Relaxed point defects in HgAs2Ra2S2BaNa2 (P-3m1)

Each is one defect in a periodic cell, named by the atoms that it adds and removes. Nearby atoms may have rearranged, and its site needn't be the most stable one. Unless it was free, the lattice is the bulk crystal's, which may come from another functional.

One S vacancy (As14Ba7Hg7Na14Ra14S13), relaxed in r2SCAN:
69
Lattice="9.7319 8.428 0 -7.2989 -21.0701 0 -9.7319 -8.428 -16.078" pbc="T T T"
Hg -12.182 -21.079 -16.068
Hg -7.298 -12.622 -16.068
Hg -4.849 -8.439 -16.068
Hg -2.433 -4.214 -16.076
Na -12.167 -23.881 -14.411
Na -9.728 -19.663 -14.416
Na -7.299 -15.456 -14.416
Na -9.732 -11.235 -14.411
Na -4.866 -11.237 -14.407
Na -7.303 -7.021 -14.416
Na -2.43 -7.024 -14.411
As -12.163 -21.069 -13.58
As -9.731 -16.858 -13.584
As -4.868 -16.856 -13.584
As -7.299 -12.644 -13.58
As -4.868 -8.427 -13.58
As -2.433 -4.214 -13.586
As 0.002 0.002 -13.584
Ra -9.732 -22.467 -11.621
Ra -7.299 -18.261 -11.597
Ra -9.725 -14.05 -11.621
Ra -4.873 -14.044 -11.615
Ra -7.293 -9.828 -11.615
Ra -2.432 -9.84 -11.615
Ra -4.872 -5.622 -11.621
S -12.155 -23.872 -9.78
S -4.866 -11.237 -9.775
S -2.444 -7.019 -9.78
S 0.002 -2.821 -9.78
S -9.718 -19.656 -9.725
S -7.298 -15.468 -9.725
S 2.418 1.412 -9.725
Ba -4.759 -16.793 -8.081
Ba -0.108 -8.366 -8.081
Ba 0.001 -0.124 -8.081
Ba -7.287 -12.655 -8.045
Ba -2.428 -12.626 -8.045
Ba -4.883 -8.432 -8.045
Ba -2.433 -4.214 -8.045
S -9.735 -22.487 -6.323
S -4.85 -14.04 -6.319
S -2.446 -9.822 -6.319
S -0.009 -5.61 -6.323
S 2.431 -1.422 -6.319
S 4.878 2.812 -6.323
Ra -2.435 -15.462 -4.464
Ra -0.065 -11.272 -4.451
Ra -4.866 -11.237 -4.469
Ra -2.422 -7.02 -4.464
Ra 2.436 -6.95 -4.451
Ra -0.008 -2.802 -4.464
Ra 2.495 1.366 -4.451
As -7.303 -21.065 -2.497
As -4.869 -16.862 -2.497
As -2.429 -12.639 -2.482
As 0.007 -8.428 -2.497
As -2.433 -4.214 -2.489
As 2.434 -4.219 -2.482
As 4.861 0.001 -2.482
Na -4.862 -14.051 -1.655
Na 0.001 -14.053 -1.654
Na -2.431 -9.827 -1.655
Na 2.433 -9.833 -1.697
Na -0.006 -5.617 -1.654
Na 2.427 -1.406 -1.655
Na 4.871 2.813 -1.654
Hg -4.845 -16.846 -0.002
Hg -0.019 -8.415 -0.002
Hg -0.002 -0.023 -0.002
